Relaxed surfaces of Zr5N4Mg2Na (P-3m1)

Miller indices refer to the conventional cell with roughly a = 3.3 Å, c = 21.5 Å. A slab's termination, or an adsorbate's site, needn't be the most stable one. Unless it was free, the lattice is the bulk crystal's, which may come from another functional.

A (0001) slab (4 Mg, 8 N, 2 Na and 10 Zr atoms), relaxed in r2SCAN:
24
Lattice="3.257 0 0 0 5.6412 0 0 0 36.4204" pbc="T T F"
Na 0 5.355 7.739
Mg 0 1.895 10.389
Mg 1.628 4.692 10.475
Zr 1.628 0.943 12.975
Zr 0 3.757 12.983
N 0 0 14.244
N 1.628 2.821 14.251
Zr 0 1.881 15.538
Zr 1.628 4.701 15.541
N 1.628 0.941 16.897
N 0 3.76 16.893
Zr 1.628 2.822 18.21
Zr 0 5.64 18.211
N 0 1.88 19.524
N 1.628 4.702 19.528
Zr 1.628 0.94 20.882
Zr 0 3.761 20.879
N 0 0 22.17
N 1.628 2.821 22.176
Zr 0 1.877 23.446
Zr 1.628 4.704 23.437
Mg 0 3.77 25.946
Mg 1.628 0.926 26.031
Na 1.628 3.107 28.681

A (01-12) slab (8 Mg, 16 N, 4 Na and 20 Zr atoms), relaxed in r2SCAN:
48
Lattice="3.257 0 0 0 22.1508 0 0 0 28.3068" pbc="T T F"
Mg 1.628 13.622 7.717
Zr 0 16.267 8.03
N 1.628 17.644 8.45
Zr 0 19.03 9.214
N 1.628 20.601 9.642
Na 1.628 10.819 9.667
Zr 0 22.012 10.261
Mg 0 14.065 10.362
N 1.628 1.388 10.634
Zr 1.628 16.765 10.644
Zr 0 2.886 11.259
N 0 18.25 11.255
N 1.628 4.453 11.581
Zr 1.628 19.712 11.853
Zr 0 5.825 12.176
N 0 21.305 12.252
Mg 1.628 8.61 12.403
Na 0 11.701 12.662
Zr 1.628 0.666 12.901
Mg 1.628 14.82 13.131
N 0 2.223 13.264
Zr 0 17.537 13.388
Zr 1.628 3.76 13.851
N 1.628 18.994 14.017
N 0 5.312 14.29
Zr 0 20.546 14.456
Zr 1.628 6.769 14.918
N 1.628 22.082 15.043
Mg 0 9.486 15.175
Zr 0 1.49 15.406
Na 1.628 12.604 15.645
Mg 0 15.696 15.904
N 1.628 3.001 16.055
Zr 1.628 18.48 16.131
Zr 0 4.593 16.454
N 0 19.853 16.726
Zr 1.628 21.42 17.048
N 1.628 6.055 17.052
N 0 0.767 17.673
Zr 0 7.541 17.663
Mg 1.628 10.241 17.945
Zr 1.628 2.294 18.045
Na 0 13.486 18.64
N 0 3.705 18.664
Zr 1.628 5.276 19.092
N 0 6.662 19.857
Zr 1.628 8.039 20.277
Mg 0 10.684 20.59

A (01-13) slab (8 Mg, 16 N, 4 Na and 20 Zr atoms), relaxed in r2SCAN with the first 15 atoms held:
48
Lattice="3.257 0 0 -1.6285 23.0312 0 0 0 26.0284" pbc="T T F"
N 0 21.462 11.311
Zr 0 0 11.703
N 1.628 1.569 12.094
Zr 0 3.174 12.47
Zr 0 17.829 12.747
Mg 1.628 15.095 12.816
N 1.628 4.724 12.869
Na 0 12.034 13.014
Mg 1.628 8.973 13.212
N 1.628 19.344 13.159
Zr 0 6.239 13.282
Zr 0 20.893 13.558
N 1.628 22.498 13.935
Zr 1.628 1.036 14.326
N 0 2.605 14.717
Mg 1.628 13.391 7.592
Zr 0 16.041 7.56
N 1.628 17.465 7.831
Zr 0 18.924 8.444
N 1.628 20.53 8.716
Zr 0 22.01 9.206
N 0 0.531 9.436
Na 1.628 10.866 9.92
Zr 1.628 2.058 9.974
Zr 1.628 16.804 10.099
N 0 3.658 10.166
Mg 0 14.082 10.171
N 0 18.343 10.55
Mg 0 7.832 10.631
Zr 1.628 5.064 10.657
Zr 1.628 19.871 10.982
Zr 1.628 4.2 15.05
Zr 1.628 19.005 15.371
N 0 5.731 15.479
Mg 0 16.217 15.452
Na 1.628 13.097 15.808
Zr 1.628 7.267 15.919
Mg 0 9.972 15.855
N 0 20.416 15.862
Zr 1.628 22.019 16.057
N 1.628 0.516 16.598
Zr 0 2.07 16.825
N 1.628 3.557 17.316
Zr 0 5.173 17.588
N 1.628 6.647 18.195
Zr 0 8.081 18.448
Mg 1.628 10.851 18.511
Na 0 14.184 18.604

A (0001) slab (2 Mg, 4 N, 1 Na and 5 Zr atoms), relaxed in r2SCAN with the first 7 atoms held:
12
Lattice="3.257 0 0 -1.6285 2.8206 0 0 0 33.5008" pbc="T T F"
Zr 0 1.88 12.62
N 1.628 0.94 13.975
Zr 0 0 15.291
N 0 1.88 16.606
Zr 1.628 0.94 17.961
N 0 0 19.255
Zr 0 1.88 20.513
Mg 0 1.88 7.532
Zr 1.628 0.94 10.067
N 0 0 11.324
Mg 1.628 0.94 23.079
Na 0 0 25.972

A (01-11) slab (8 Mg, 16 N, 4 Na and 20 Zr atoms), relaxed in r2SCAN with the first 29 atoms held:
48
Lattice="3.257 0 0 -1.6285 21.6053 0 0 0 30.08" pbc="T T F"
Zr 1.628 19.449 11.828
Na 0 11.355 11.945
Zr 1.628 3.261 12.063
Mg 1.628 14.372 12.496
N 0 20.915 12.583
N 0 4.667 12.826
Zr 0 17.042 13.093
Zr 0 0.736 13.343
Zr 1.628 6.037 13.594
N 1.628 18.411 13.861
N 1.628 2.164 14.104
Mg 0 8.706 14.191
Zr 0 19.817 14.624
Na 1.628 11.723 14.742
Zr 0 3.629 14.859
Mg 0 14.741 15.293
N 1.628 21.283 15.379
N 1.628 5.035 15.622
Zr 1.628 17.41 15.889
Zr 1.628 1.105 16.14
Zr 0 6.405 16.39
N 0 18.779 16.657
N 0 2.532 16.9
Mg 1.628 9.074 16.987
Zr 1.628 20.185 17.421
Na 0 12.091 17.538
Zr 1.628 3.998 17.656
Mg 1.628 15.109 18.089
N 1.628 0.046 18.176
Zr 0 16.611 7.651
N 1.628 17.914 8.182
Zr 0 19.186 9.155
Mg 0 14.121 9.797
N 1.628 20.664 9.828
Zr 1.628 16.72 10.234
Zr 1.628 0.388 10.682
N 0 18.092 11.061
N 0 1.873 11.234
N 0 5.377 18.417
Zr 0 1.497 18.808
Zr 1.628 6.765 19.223
N 1.628 2.803 19.669
Mg 0 9.425 19.77
Zr 0 4.298 20.323
Na 1.628 12.519 20.629
N 1.628 5.58 21.269
Zr 0 6.897 21.863
Mg 1.628 9.524 22.413

A (10-10) slab (8 Mg, 16 N, 4 Na and 20 Zr atoms), relaxed in r2SCAN with the first 30 atoms held:
48
Lattice="3.257 0 0 0 21.4204 0 0 0 30.9835" pbc="T T F"
N 1.628 1.316 12.201
Mg 1.628 13.63 12.201
Zr 1.628 18.75 12.201
Zr 0 2.67 13.141
Mg 0 7.791 13.141
Zr 0 16.198 13.141
N 0 20.105 13.141
Zr 1.628 0 14.081
N 1.628 3.965 14.081
Na 1.628 10.71 14.081
N 1.628 17.456 14.081
N 0 1.316 15.022
Zr 0 5.222 15.022
Mg 0 13.63 15.022
Zr 0 18.75 15.022
Zr 1.628 2.67 15.962
Mg 1.628 7.791 15.962
Zr 1.628 16.198 15.962
N 1.628 20.105 15.962
Zr 0 0 16.902
N 0 3.965 16.902
Na 0 10.71 16.902
N 0 17.456 16.902
N 1.628 1.316 17.842
Zr 1.628 5.222 17.842
Mg 1.628 13.63 17.842
Zr 1.628 18.75 17.842
Zr 0 2.67 18.782
Mg 0 7.791 18.782
N 0 20.105 18.782
Zr 0 16.47 7.685
N 1.628 17.69 8.379
Mg 0 13.725 9.476
Zr 0 18.823 9.512
Zr 1.628 16.249 10.262
N 1.628 20.204 10.366
Na 0 10.605 10.965
N 0 17.497 11.266
Zr 0 21.387 11.392
Zr 1.628 0.033 19.592
N 1.628 3.923 19.717
Na 1.628 10.816 20.019
N 0 1.217 20.618
Zr 0 5.171 20.721
Zr 1.628 2.597 21.471
Mg 1.628 7.696 21.508
N 0 3.731 22.605
Zr 1.628 4.95 23.299
